Relaxed crystal structures

GdVF6 (Fm-3m), relaxed in r2SCAN+U:
{"group": "Fm-3m", "cell": {"a": 8.316}, "sites": [["Gd", "4a", 0, 0, 0], ["V", "4b", 0.5, 0.5, 0.5], ["F", "24e", 0.2667, 0, 0]]}
